Relaxed point defects in Cu2InAlTe4 (I-4)

Each is one defect in a periodic cell, named by the atoms that it adds and removes. Nearby atoms may have rearranged, and its site needn't be the most stable one. Unless it was free, the lattice is the bulk crystal's, which may come from another functional.

Mn in place of one Cu atom (Al6Cu11In6MnTe24, charge +1, atomic moments summing to 4.5 μB), relaxed in r2SCAN+rVV10:
48
Lattice="3.0532 -9.1595 -6.0909 3.0532 9.1595 -6.0909 9.1595 -3.0532 6.0909" pbc="T T T"
Cu 6.11 -3.053 -9.132
Al 9.206 -0.034 -9.094
Te 4.5 -4.439 -7.682
Te 7.721 -1.676 -7.678
Te 4.428 1.569 -7.598
In 6.157 -6.058 -6.135
Cu 9.173 -3.058 -6.086
Cu 3.084 -3.017 -6.107
In 12.186 -0.04 -6.123
Cu 9.191 3.042 -6.053
In 6.167 -0.031 -6.049
In 6.073 6.153 -6.034
Te 4.547 -7.782 -4.574
Te 7.786 -4.501 -4.491
Te 13.877 -4.513 -4.507
Te 4.458 -1.589 -4.494
Te 10.548 -1.6 -4.495
Te 7.778 1.616 -4.484
Te 4.454 4.501 -4.484
Al 12.186 -3.096 -3.083
Al 6.159 -3.004 -3.071
Mn 3.058 -6.103 -3.039
Cu 9.165 -6.116 -3.035
Cu 3.07 0.02 -3.043
Cu 9.172 0.011 -3.036
Al 6.119 3.06 -3.03
Al 12.174 3.098 -3.003
Cu 9.159 6.111 -3.031
Te 10.773 -10.813 -1.596
Te 7.56 -7.493 -1.576
Te 10.755 -4.711 -1.587
Te 1.468 -1.38 -1.593
Te 7.574 -1.375 -1.576
Te 4.674 1.396 -1.586
Te 10.765 1.403 -1.58
Te 7.566 4.715 -1.581
Te 4.74 -4.609 -1.51
In 9.172 -3.042 0.003
Cu 6.12 0.011 0.006
Cu 12.191 0.03 0.034
In 9.154 3.051 0.004
Cu 12.192 6.084 -0.02
Te 10.733 -7.468 1.522
Te 7.506 -4.627 1.597
Te 4.737 -1.442 1.595
Te 10.817 -1.447 1.601
Te 7.508 1.454 1.596
Al 9.163 0.008 3.041

Mn in place of one Cu atom (Al6Cu11In6MnTe24, charge +4, atomic moments summing to 3.7 μB), relaxed in r2SCAN+rVV10:
48
Lattice="3.0532 -9.1595 -6.0909 3.0532 9.1595 -6.0909 9.1595 -3.0532 6.0909" pbc="T T T"
Cu 6.096 -3.068 -9.157
Al 9.196 -0.034 -9.099
Te 4.509 -4.428 -7.684
Te 7.699 -1.695 -7.701
Te 4.433 1.577 -7.598
In 6.148 -6.073 -6.112
Cu 9.159 -3.058 -6.109
In 12.18 -0.032 -6.103
Cu 9.183 3.032 -6.076
In 6.151 -0.04 -6.045
In 6.069 6.136 -6.028
Te 4.531 -7.798 -4.594
Te 7.792 -4.498 -4.51
Te 13.885 -4.506 -4.516
Te 4.436 -1.606 -4.509
Te 10.531 -1.616 -4.51
Te 7.791 1.607 -4.508
Te 4.43 4.483 -4.498
Mn 3.051 -6.105 -3.063
Cu 9.149 -6.126 -3.061
Al 12.181 -3.093 -3.056
Al 6.144 -3.007 -3.055
Cu 3.051 0.003 -3.062
Cu 9.16 -0.003 -3.059
Cu 9.149 6.096 -3.052
Al 6.119 3.051 -3.026
Al 12.169 3.085 -2.998
Te 10.744 -10.836 -1.602
Te 7.565 -7.489 -1.593
Te 10.727 -4.732 -1.603
Te 1.467 -1.378 -1.605
Te 7.582 -1.364 -1.582
Te 4.651 1.376 -1.608
Te 10.739 1.38 -1.589
Te 7.57 4.725 -1.588
Te 4.729 -4.627 -1.516
Cu 12.229 -6.072 -0.037
In 9.165 -3.05 0.026
Cu 6.106 0.005 -0.013
Cu 12.179 0.017 0.013
In 9.156 3.044 0.024
Cu 12.183 6.07 -0.042
Te 10.731 -7.462 1.506
Te 7.483 -4.649 1.587
Te 4.745 -1.451 1.579
Te 10.82 -1.442 1.594
Te 7.484 1.437 1.585
Al 9.156 0.002 3.072

Ti in place of one Cu atom (Al6Cu11In6Te24Ti, charge +1, atomic moments summing to 1.6 μB), relaxed in r2SCAN+rVV10:
48
Lattice="3.0532 -9.1595 -6.0909 3.0532 9.1595 -6.0909 9.1595 -3.0532 6.0909" pbc="T T T"
Cu 6.101 -3.06 -9.135
Al 9.201 -0.054 -9.105
Te 4.496 -4.45 -7.683
Te 7.711 -1.684 -7.68
Te 4.399 1.533 -7.588
In 6.161 -6.074 -6.15
Cu 9.168 -3.066 -6.093
Cu 3.081 -3.019 -6.118
In 12.163 -0.044 -6.138
Cu 9.182 3.035 -6.062
In 6.155 -0.046 -6.046
In 6.058 6.15 -6.032
Te 4.562 -7.817 -4.611
Te 7.777 -4.51 -4.502
Te 13.867 -4.523 -4.515
Te 4.449 -1.603 -4.493
Te 10.541 -1.609 -4.502
Te 7.777 1.608 -4.495
Te 4.445 4.491 -4.486
Ti 3.041 -6.106 -3.066
Al 12.166 -3.117 -3.091
Al 6.166 -3.003 -3.079
Cu 9.148 -6.13 -3.044
Cu 3.066 0.014 -3.048
Cu 9.171 0.008 -3.043
Al 6.121 3.053 -3.041
Al 12.15 3.108 -3.009
Cu 9.148 6.106 -3.043
Te 10.758 -10.816 -1.603
Te 7.537 -7.501 -1.591
Te 10.737 -4.729 -1.594
Te 1.46 -1.386 -1.603
Te 7.58 -1.378 -1.581
Te 4.679 1.388 -1.6
Te 10.762 1.398 -1.583
Te 7.562 4.709 -1.587
Te 4.746 -4.59 -1.505
In 9.169 -3.049 -0.004
Cu 6.116 0.001 -0.003
Cu 12.182 0.021 0.035
In 9.143 3.038 -0.002
Cu 12.172 6.07 -0.038
Te 10.686 -7.444 1.486
Te 7.488 -4.625 1.584
Te 4.735 -1.452 1.585
Te 10.808 -1.454 1.6
Te 7.495 1.443 1.59
Al 9.154 0.002 3.039

Ti in place of one Cu atom (Al6Cu11In6Te24Ti, charge -1, atomic moments summing to 1.5 μB), relaxed in r2SCAN+rVV10:
48
Lattice="3.0532 -9.1595 -6.0909 3.0532 9.1595 -6.0909 9.1595 -3.0532 6.0909" pbc="T T T"
Cu 6.082 -3.097 -9.106
Al 9.043 0.017 -9.143
Ti 5.975 3.112 -8.832
Te 7.713 -1.711 -7.676
Te 4.583 -4.565 -7.633
Te 4.274 1.462 -7.488
Cu 3.151 -3.124 -6.129
Cu 9.175 -3.083 -6.104
Cu 15.113 -3.067 -6.131
In 6.157 -6.522 -6.021
In 6.162 -0.061 -6.041
Te 7.896 1.617 -4.603
Te 13.835 -4.586 -4.52
Te 7.735 -4.493 -4.548
Te 4.463 -1.655 -4.517
Te 10.569 -1.643 -4.515
Te 4.486 4.51 -4.498
Te 4.113 -7.824 -4.31
Cu 9.135 -6.062 -3.099
Al 12.146 -3.178 -3.08
Al 6.251 -2.961 -3.104
Cu 3.082 -0.01 -3.111
Cu 9.239 0.021 -3.076
Al 6.215 3.027 -3.145
Te 4.881 1.297 -1.834
Te 7.513 -7.48 -1.697
Te 10.696 -10.756 -1.609
Te 10.761 -4.82 -1.568
Te 1.453 -1.288 -1.574
Te 7.653 -1.339 -1.575
Te 10.81 1.438 -1.609
Te 7.576 4.718 -1.635
Te 4.815 -4.497 -1.502
In 9.09 -9.088 -0.009
Cu 6.218 -6.067 -0.041
In 9.221 -3.056 -0.05
In 3.022 -2.967 0.027
Cu 6.144 0.007 -0.02
In 9.117 3.02 -0.035
Cu 12.143 0.057 0.088
Te 10.779 -7.461 1.579
Te 7.509 -4.572 1.581
Te 10.775 -1.436 1.627
Te 4.662 -1.339 1.568
Te 7.48 1.457 1.581
Cu 6.058 -2.974 2.998
Al 9.156 -5.99 3.062
Al 9.152 0.053 3.079

Ti in place of one Cu atom (Al6Cu11In6Te24Ti, atomic moments summing to 2.1 μB), relaxed in r2SCAN+rVV10:
48
Lattice="3.0532 -9.1595 -6.0909 3.0532 9.1595 -6.0909 9.1595 -3.0532 6.0909" pbc="T T T"
Al 9.131 -0.013 -9.158
Cu 6.099 -3.07 -9.141
Ti 6.105 3.073 -8.948
Te 4.513 -4.476 -7.686
Te 7.708 -1.682 -7.697
Te 4.34 1.486 -7.579
In 6.138 -6.152 -6.111
Cu 3.092 -3.06 -6.117
Cu 9.168 -3.056 -6.109
In 6.135 -0.051 -6.06
Cu 9.211 3.034 -6.055
In 6.078 6.165 -6.058
Te 4.418 -7.76 -4.555
Te 7.768 -4.493 -4.525
Te 13.856 -4.531 -4.516
Te 4.453 -1.623 -4.5
Te 10.555 -1.62 -4.512
Te 7.793 1.596 -4.517
Te 4.458 4.494 -4.503
Cu 9.123 -6.119 -3.073
Al 12.13 -3.155 -3.085
Al 6.201 -2.973 -3.081
Cu 3.07 0.002 -3.064
Cu 9.205 0.011 -3.055
Al 6.131 3.041 -3.064
Te 10.723 -10.804 -1.605
Te 7.491 -7.488 -1.647
Te 10.721 -4.785 -1.581
Te 1.453 -1.358 -1.591
Te 7.616 -1.351 -1.574
Te 4.702 1.374 -1.636
Te 10.79 1.41 -1.6
Te 7.561 4.707 -1.602
Te 4.829 -4.533 -1.477
In 9.109 -9.12 -0.03
In 9.179 -3.059 -0.015
Cu 6.118 0.001 -0.006
Cu 12.173 0.021 0.039
In 9.148 3.031 -0.018
Cu 12.136 6.088 -0.037
Te 10.792 -7.503 1.557
Te 7.513 -4.632 1.593
Te 10.799 -1.452 1.604
Te 4.714 -1.424 1.588
Te 7.496 1.447 1.585
Cu 6.088 -3.047 3.028
Al 9.163 -6.063 3.053
Al 9.142 -0.004 3.053

Ti in place of one Cu atom (Al6Cu11In6Te24Ti, charge -3, atomic moments summing to 1.5 μB), loosely relaxed in r2SCAN+rVV10:
48
Lattice="3.0532 -9.1595 -6.0909 3.0532 9.1595 -6.0909 9.1595 -3.0532 6.0909" pbc="T T T"
Cu 5.953 -3.057 -8.87
Ti 6.048 3.286 -8.856
Te 7.748 -1.562 -7.745
Te 4.31 1.598 -7.482
Te 4.697 -4.757 -7.428
In 5.105 5.093 -6.979
Cu 3.242 -3.139 -6.165
Cu 9.287 -2.911 -6.232
Cu 15.014 -3.097 -6.135
In 6.161 -0.015 -6.079
In 6.87 -6.988 -5.263
Te 7.939 -4.337 -4.625
Te 7.85 1.667 -4.579
Te 13.798 -4.607 -4.453
Te 4.528 -1.634 -4.504
Te 10.646 -1.524 -4.543
Te 4 -7.732 -4.421
Te 4.395 4.584 -4.292
Al 6.058 -9.065 -3.336
Cu 9.185 -6.021 -3.106
Al 12.186 -3.074 -3.058
Al 6.357 -2.963 -3.124
Cu 3.094 -0.047 -3.057
Cu 9.256 0.085 -3.078
Al 6.138 3.063 -3.103
Te 7.529 -7.489 -1.726
Te 4.847 1.314 -1.748
Te 7.62 4.748 -1.678
Te 10.634 -10.776 -1.643
Te 10.845 -4.776 -1.562
Te 7.712 -1.307 -1.567
Te 10.793 1.532 -1.575
Te 5.016 -4.438 -1.52
Te 1.443 -1.29 -1.492
In 9.166 -9.003 -0.055
Cu 6.252 -6.11 -0.037
In 9.242 -3.055 -0.04
In 9.024 3.034 0.028
Cu 6.075 -0.132 0.067
Cu 12.091 0.119 0.199
Te 4.371 -1.582 1.313
Te 7.458 -4.519 1.547
Te 10.753 -7.337 1.566
Te 7.484 1.357 1.639
Te 10.766 -1.472 1.678
Cu 5.952 -2.833 2.864
Al 9.127 -5.839 3.06
Al 9.213 0.051 3.195

Ti in place of one Cu atom (Al6Cu11In6Te24Ti, charge -2, atomic moments summing to 0.8 μB), loosely relaxed in r2SCAN+rVV10:
48
Lattice="3.0532 -9.1595 -6.0909 3.0532 9.1595 -6.0909 9.1595 -3.0532 6.0909" pbc="T T T"
Cu 5.948 -3.054 -8.885
Ti 6.045 3.317 -8.927
Te 7.754 -1.565 -7.758
Te 4.347 1.618 -7.499
Te 4.697 -4.745 -7.432
In 5.143 5.083 -6.958
Cu 3.238 -3.12 -6.177
Cu 9.286 -2.911 -6.239
Cu 15.054 -3.09 -6.121
In 6.192 -0.025 -6.071
In 6.89 -6.981 -5.23
Te 7.947 -4.344 -4.634
Te 13.813 -4.59 -4.459
Te 4.514 -1.616 -4.511
Te 10.624 -1.527 -4.525
Te 7.821 1.668 -4.545
Te 4.027 -7.718 -4.398
Te 4.387 4.585 -4.302
Al 6.102 -9.07 -3.304
Al 6.352 -2.959 -3.156
Cu 9.195 -6.031 -3.102
Al 12.2 -3.068 -3.065
Cu 3.071 -0.042 -3.058
Cu 9.237 0.087 -3.056
Al 6.109 3.068 -3.072
Te 10.676 -10.79 -1.654
Te 7.56 -7.482 -1.671
Te 4.795 1.319 -1.72
Te 7.619 4.747 -1.675
Te 10.844 -4.752 -1.563
Te 5.026 -4.529 -1.6
Te 7.679 -1.318 -1.573
Te 10.788 1.523 -1.567
Te 1.459 -1.316 -1.488
In 9.174 -9.083 -0.065
Cu 6.239 -6.125 0.008
In 9.222 -3.051 -0.042
In 9.033 3.046 0.034
Cu 6.058 -0.131 0.054
Cu 12.1 0.107 0.186
Te 4.378 -1.594 1.31
Te 10.697 -7.306 1.535
Te 7.44 -4.506 1.553
Te 7.478 1.362 1.623
Te 10.762 -1.469 1.659
Cu 5.947 -2.828 2.882
Al 9.089 -5.828 3.083
Al 9.224 0.076 3.174

Ti in place of one Cu atom (Al6Cu11In6Te24Ti, charge +2, atomic moments summing to 0.8 μB), relaxed in r2SCAN+rVV10:
48
Lattice="3.0532 -9.1595 -6.0909 3.0532 9.1595 -6.0909 9.1595 -3.0532 6.0909" pbc="T T T"
Cu 6.084 -3.079 -9.137
Al 9.2 -0.071 -9.068
Te 4.478 -4.453 -7.682
Te 7.702 -1.714 -7.682
Te 4.446 1.551 -7.602
In 6.177 -6.045 -6.162
Cu 9.167 -3.079 -6.089
Cu 3.079 -3.023 -6.11
In 12.154 -0.082 -6.143
Cu 9.162 3.024 -6.07
In 6.184 -0.07 -6.025
In 6.024 6.154 -6.012
Te 4.554 -7.786 -4.597
Te 7.787 -4.513 -4.485
Te 13.872 -4.532 -4.521
Te 4.438 -1.6 -4.489
Te 10.528 -1.621 -4.489
Te 7.771 1.611 -4.485
Te 4.431 4.477 -4.481
Ti 3.034 -6.113 -3.083
Al 12.168 -3.132 -3.11
Al 6.156 -3.008 -3.097
Cu 9.158 -6.138 -3.036
Cu 3.055 0.016 -3.048
Cu 9.152 -0.002 -3.039
Al 6.107 3.046 -3.025
Al 12.128 3.112 -2.974
Cu 9.143 6.099 -3.044
Te 10.763 -10.826 -1.616
Te 7.548 -7.502 -1.583
Te 10.744 -4.728 -1.586
Te 1.453 -1.373 -1.595
Te 7.552 -1.39 -1.58
Te 4.665 1.376 -1.591
Te 10.746 1.38 -1.583
Te 7.561 4.703 -1.586
Te 4.687 -4.621 -1.52
In 9.162 -3.046 -0.004
Cu 6.103 -0.005 0.003
Cu 12.191 0.018 0.017
In 9.132 3.031 0.004
Cu 12.168 6.085 -0.026
Te 10.694 -7.465 1.501
Te 7.48 -4.635 1.576
Te 4.722 -1.453 1.59
Te 10.818 -1.459 1.584
Te 7.489 1.434 1.591
Al 9.159 -0.003 3.022

V in place of one Cu atom (Al6Cu11In6Te24V, charge +4, atomic moments summing to 1.8 μB), relaxed in r2SCAN+rVV10:
48
Lattice="3.0532 -9.1595 -6.0909 3.0532 9.1595 -6.0909 9.1595 -3.0532 6.0909" pbc="T T T"
Cu 6.141 -3.078 -9.137
Al 9.199 -0.051 -9.079
Cu 6.058 3.071 -9.147
Te 4.501 -4.402 -7.694
Te 7.686 -1.666 -7.673
Te 4.527 1.677 -7.672
In 6.162 -6.036 -6.146
Cu 9.133 -3.062 -6.105
Cu 3.058 3.036 -6.102
Cu 9.14 3.038 -6.119
In 6.111 0.005 -6.041
In 12.139 0.044 -6.019
In 6.171 6.035 -6.014
Te 4.518 -7.654 -4.47
Te 7.777 -4.489 -4.498
Te 4.423 -1.6 -4.508
Te 10.509 -1.622 -4.507
Te 7.787 1.618 -4.507
Te 4.438 4.471 -4.502
Te 13.808 -4.545 -4.445
Cu 9.16 -6.106 -3.066
Cu 3.078 0.032 -3.062
Cu 9.131 -0.016 -3.056
Al 12.17 3.013 -3.062
Cu 9.138 6.067 -3.068
Al 6.097 -3.047 -3.029
Al 12.166 -3.001 -2.978
Al 6.119 3.049 -3.027
Te 10.694 -10.733 -1.655
Te 7.565 -7.477 -1.61
Te 4.647 -4.739 -1.623
Te 10.734 -4.725 -1.6
Te 1.525 -1.468 -1.625
Te 7.558 -1.388 -1.589
Te 10.754 1.347 -1.602
Te 4.662 1.384 -1.598
Te 7.559 4.736 -1.587
In 9.126 3.009 -0.052
Cu 12.203 -6.083 -0.013
In 9.142 -3.064 0.025
Cu 6.112 0.002 -0.014
Te 10.828 -7.528 1.563
Te 7.479 -4.68 1.571
Te 10.828 -1.452 1.569
Te 4.749 -1.442 1.583
Te 7.49 1.45 1.571
Al 9.205 0.051 2.998
V 9.148 -3.043 6.076

V in place of one Cu atom (Al6Cu11In6Te24V, charge +2, atomic moments summing to 1.8 μB), relaxed in r2SCAN+rVV10:
48
Lattice="3.0532 -9.1595 -6.0909 3.0532 9.1595 -6.0909 9.1595 -3.0532 6.0909" pbc="T T T"
Cu 6.138 -3.064 -9.122
Al 9.184 -0.051 -9.078
Cu 6.075 3.069 -9.134
Te 4.491 -4.415 -7.688
Te 4.517 1.664 -7.669
Te 7.691 -1.66 -7.65
In 6.158 -6.045 -6.161
Cu 9.129 -3.082 -6.077
In 6.097 0.009 -6.059
Cu 3.066 3.049 -6.088
Cu 9.147 3.039 -6.104
In 12.13 0.043 -6.015
In 6.18 6.029 -6.01
Te 4.503 -7.668 -4.484
Te 7.749 -4.511 -4.48
Te 13.817 -4.538 -4.465
Te 4.436 -1.607 -4.499
Te 10.515 -1.629 -4.496
Te 7.771 1.605 -4.501
Te 4.438 4.488 -4.488
Cu 3.076 0.025 -3.062
Al 12.161 3.014 -3.103
Cu 9.134 6.076 -3.054
Cu 9.162 -6.104 -3.048
Al 6.099 -3.042 -3.042
Al 12.168 -3.003 -2.986
Cu 9.146 -0.004 -3.045
Al 6.115 3.039 -3.047
Te 10.695 -10.713 -1.657
Te 7.557 -7.488 -1.6
Te 4.661 -4.73 -1.609
Te 10.749 -4.709 -1.59
Te 1.53 -1.491 -1.637
Te 7.547 -1.391 -1.591
Te 4.666 1.387 -1.586
Te 10.779 1.363 -1.604
Te 7.536 4.72 -1.585
In 9.133 3.005 -0.079
Cu 12.204 -6.083 -0.009
In 9.143 -3.048 -0.016
Cu 6.124 0.009 -0.001
Te 10.827 -7.548 1.566
Te 7.486 -4.654 1.564
Te 10.826 -1.463 1.564
Te 4.734 -1.428 1.592
Te 7.502 1.47 1.579
Al 9.219 0.054 2.969
V 9.146 -3.055 6.037

V in place of one Cu atom (Al6Cu11In6Te24V, atomic moments summing to 3 μB), relaxed in r2SCAN+rVV10:
48
Lattice="3.0532 -9.1595 -6.0909 3.0532 9.1595 -6.0909 9.1595 -3.0532 6.0909" pbc="T T T"
Cu 6.104 -3.083 -9.152
Al 9.204 -0.058 -9.119
V 6.088 3.023 -9.095
Te 4.51 -4.464 -7.671
Te 7.704 -1.689 -7.699
Te 4.353 1.543 -7.632
In 6.12 -6.127 -6.09
Cu 9.157 -3.068 -6.106
Cu 3.081 -3.039 -6.101
In 6.106 -0.028 -6.113
In 12.204 0.015 -6.07
Te 4.523 -7.817 -4.525
Te 7.767 -4.506 -4.51
Te 13.851 -4.536 -4.512
Te 4.455 -1.597 -4.496
Te 10.547 -1.622 -4.518
Te 7.758 1.599 -4.536
Te 4.47 4.504 -4.531
Al 12.142 -3.142 -3.075
Al 6.169 -2.991 -3.067
Cu 9.185 0.023 -3.078
Al 6.115 3.048 -3.07
Cu 9.12 -6.134 -3.05
Cu 3.066 0.015 -3.047
Cu 9.16 6.121 -3.02
Te 10.756 -10.8 -1.565
Te 7.533 -7.516 -1.577
Te 10.716 -4.763 -1.582
Te 4.757 -4.612 -1.564
Te 1.459 -1.369 -1.586
Te 7.604 -1.356 -1.592
Te 4.681 1.399 -1.604
Te 10.768 1.412 -1.607
Te 7.556 4.7 -1.599
Cu 6.122 -6.104 0.018
In 3.07 -3.018 0.001
In 9.167 -3.046 -0.008
Cu 6.127 0.008 -0.014
Cu 12.174 0.024 0.022
In 9.145 3.031 -0.016
Cu 12.178 6.081 0
Te 10.754 -7.448 1.579
Te 7.483 -4.61 1.586
Te 4.754 -1.449 1.584
Te 10.802 -1.448 1.602
Te 7.499 1.448 1.595
Al 9.122 -6.035 3.063
Al 9.15 -0.001 3.058

V in place of one Cu atom (Al6Cu11In6Te24V, charge -2, atomic moments summing to 2.9 μB), relaxed in r2SCAN+rVV10:
48
Lattice="3.0532 -9.1595 -6.0909 3.0532 9.1595 -6.0909 9.1595 -3.0532 6.0909" pbc="T T T"
Al 9.065 0.026 -9.169
Cu 6.104 -3.066 -9.112
V 5.949 3.132 -9.012
Te 4.566 -4.524 -7.656
Te 7.718 -1.666 -7.675
Te 4.357 1.595 -7.536
Cu 3.138 -3.087 -6.15
Cu 9.16 -3.054 -6.091
In 6.094 -0.049 -6.052
In 6.137 -6.458 -6.044
Te 7.867 1.594 -4.582
Te 7.725 -4.471 -4.532
Te 13.84 -4.542 -4.499
Te 4.439 -1.683 -4.476
Te 10.578 -1.613 -4.517
Te 4.492 4.518 -4.486
Te 4.166 -7.826 -4.351
Cu 9.147 -6.044 -3.09
Cu 3.066 -0.017 -3.084
Cu 9.22 0.011 -3.055
Al 6.201 3.021 -3.133
Al 12.195 -3.079 -3.044
Al 6.167 -3.039 -3.041
Te 4.872 1.287 -1.804
Te 7.517 -7.472 -1.699
Te 10.731 -10.788 -1.587
Te 10.78 -4.758 -1.591
Te 1.465 -1.361 -1.577
Te 7.617 -1.373 -1.583
Te 10.808 1.422 -1.594
Te 7.557 4.711 -1.606
Te 4.743 -4.658 -1.528
In 9.101 -9.097 -0.043
Cu 6.207 -6.097 -0.012
In 9.191 -3.067 -0.031
In 3.091 -3.023 0.006
Cu 6.164 0.004 -0.009
In 9.141 3.035 -0.018
Cu 12.125 6.056 -0.037
Cu 12.156 0.052 0.107
Te 10.75 -7.442 1.511
Te 7.488 -4.592 1.601
Te 4.697 -1.351 1.588
Te 10.774 -1.445 1.63
Te 7.488 1.463 1.592
Al 9.162 -6.032 3.043
Cu 6.059 -2.994 3.039
Al 9.151 0.043 3.082

V in place of one Cu atom (Al6Cu11In6Te24V, charge -4, atomic moments summing to 3 μB), loosely relaxed in r2SCAN+rVV10:
48
Lattice="3.0532 -9.1595 -6.0909 3.0532 9.1595 -6.0909 9.1595 -3.0532 6.0909" pbc="T T T"
Cu 6.283 -2.995 -9.135
Al 9.196 0.055 -9.004
Cu 6.021 3.161 -8.839
Te 4.561 -4.366 -7.754
Te 7.84 -1.687 -7.574
Te 4.379 1.634 -7.614
In 6.149 0.028 -6.163
V 3.401 -8.891 -6.11
Cu 3.082 -3.107 -6.08
Cu 9.224 -3.185 -5.973
In 12.258 -0.007 -6.022
In 11.14 -5.06 -4.99
Te 7.602 -4.726 -4.689
Te 14.152 -4.493 -4.592
Te 4.583 -1.674 -4.561
Te 4.45 4.469 -4.552
Te 7.823 1.573 -4.523
Te 10.591 -1.576 -4.432
Te 4.553 -7.503 -4.072
Al 12.34 -3.192 -3.176
Cu 3.214 -0.019 -3.161
Cu 9.16 -6.115 -3.138
Al 6.28 -3.167 -3.147
Al 6.178 3.092 -3.117
Al 12.145 2.927 -2.974
Cu 9.292 0.093 -2.948
Te 1.535 -1.454 -1.747
Te 4.846 1.382 -1.694
Te 7.622 4.717 -1.726
Te 10.723 -10.769 -1.638
Te 10.796 -4.738 -1.57
Te 7.651 -1.477 -1.633
Te 7.66 -7.467 -1.501
Te 4.756 -4.62 -1.507
Te 10.583 1.653 -1.397
In 2.191 2.076 -0.903
Cu 6.13 -0.139 -0.102
Cu 12.067 0.086 -0.064
Cu 6.159 -6.098 0.038
In 9.226 -3.101 0.035
In 3.033 -3.021 -0.001
Te 7.491 1.297 1.488
Te 7.533 -4.636 1.633
Te 4.64 -1.363 1.562
Te 10.825 -1.424 1.61
Te 10.866 -7.566 1.662
Cu 6.086 -2.96 2.941
Al 9.149 0.103 3.039

V in place of one Cu atom (Al6Cu11In6Te24V, charge -3, atomic moments summing to 2.4 μB), loosely relaxed in r2SCAN+rVV10:
48
Lattice="3.0532 -9.1595 -6.0909 3.0532 9.1595 -6.0909 9.1595 -3.0532 6.0909" pbc="T T T"
Cu 6.301 -3.02 -9.126
Al 9.186 0.022 -8.983
Cu 5.985 3.163 -8.851
Te 4.568 -4.376 -7.755
Te 7.821 -1.689 -7.554
Te 4.376 1.62 -7.619
V 3.438 -8.871 -6.072
Cu 3.084 -3.112 -6.084
In 6.131 0.031 -6.135
Cu 9.228 -3.176 -5.961
In 12.242 -0.021 -6.01
In 11.166 -5.061 -5.005
Te 7.618 -4.725 -4.679
Te 14.192 -4.495 -4.6
Te 4.57 -1.684 -4.55
Te 4.458 4.463 -4.56
Te 7.824 1.574 -4.517
Te 10.59 -1.578 -4.42
Te 4.612 -7.442 -4.059
Al 12.34 -3.205 -3.179
Cu 3.189 -0.024 -3.161
Cu 9.164 -6.121 -3.126
Al 6.283 -3.161 -3.144
Al 6.187 3.098 -3.113
Al 12.104 2.909 -2.986
Cu 9.289 0.097 -2.946
Te 1.517 -1.472 -1.759
Te 4.838 1.378 -1.707
Te 7.621 4.731 -1.716
Te 10.755 -10.756 -1.642
Te 10.8 -4.74 -1.565
Te 7.648 -1.47 -1.631
Te 7.659 -7.493 -1.508
Te 4.716 -4.61 -1.516
Te 10.566 1.653 -1.385
In 2.216 2.086 -0.929
Cu 6.12 -0.126 -0.11
Cu 12.072 0.091 -0.075
Cu 6.134 -6.11 0.007
In 9.219 -3.099 0.027
In 3.039 -3.012 0.027
Te 7.476 1.317 1.481
Te 10.844 -7.559 1.648
Te 7.519 -4.651 1.604
Te 4.661 -1.363 1.576
Te 10.825 -1.421 1.597
Cu 6.119 -2.975 2.954
Al 9.159 0.13 2.999

V in place of one Cu atom (Al6Cu11In6Te24V, charge +1, atomic moments summing to 2.5 μB), relaxed in r2SCAN+rVV10:
48
Lattice="3.0532 -9.1595 -6.0909 3.0532 9.1595 -6.0909 9.1595 -3.0532 6.0909" pbc="T T T"
Cu 6.097 -3.078 -9.156
Al 9.171 -0.037 -9.105
V 6.095 3.048 -8.94
Te 4.499 -4.454 -7.687
Te 7.699 -1.698 -7.697
Te 4.328 1.465 -7.638
In 6.123 -6.083 -6.111
Cu 9.166 -3.07 -6.109
Cu 3.08 -3.043 -6.099
In 6.148 -0.037 -6.08
In 12.201 -0.036 -6.103
Cu 9.172 3.05 -6.079
In 6.076 6.154 -6.054
Te 4.475 -7.741 -4.525
Te 7.785 -4.51 -4.511
Te 13.859 -4.539 -4.531
Te 4.454 -1.584 -4.508
Te 10.535 -1.616 -4.516
Te 7.759 1.618 -4.516
Te 4.453 4.488 -4.517
Al 12.108 -3.191 -3.12
Al 6.216 -2.941 -3.112
Cu 3.068 0.02 -3.052
Cu 9.18 0.028 -3.072
Cu 9.128 -6.146 -3.05
Al 6.105 3.053 -3.042
Al 12.195 3.096 -3.017
Te 10.759 -10.815 -1.606
Te 7.541 -7.518 -1.573
Te 10.711 -4.777 -1.575
Te 1.462 -1.364 -1.589
Te 7.605 -1.338 -1.581
Te 4.659 1.399 -1.586
Te 10.77 1.404 -1.605
Te 7.562 4.706 -1.603
Te 4.814 -4.527 -1.548
In 9.17 -3.042 -0.011
Cu 6.109 0.007 -0.004
Cu 12.193 0.013 0.001
In 9.138 3.029 -0.021
Cu 12.18 6.099 -0.011
Te 10.788 -7.521 1.565
Te 7.509 -4.638 1.581
Te 4.721 -1.437 1.586
Te 10.817 -1.448 1.588
Te 7.497 1.444 1.589
Cu 6.1 -3.052 3.036
Al 9.157 0 3.036
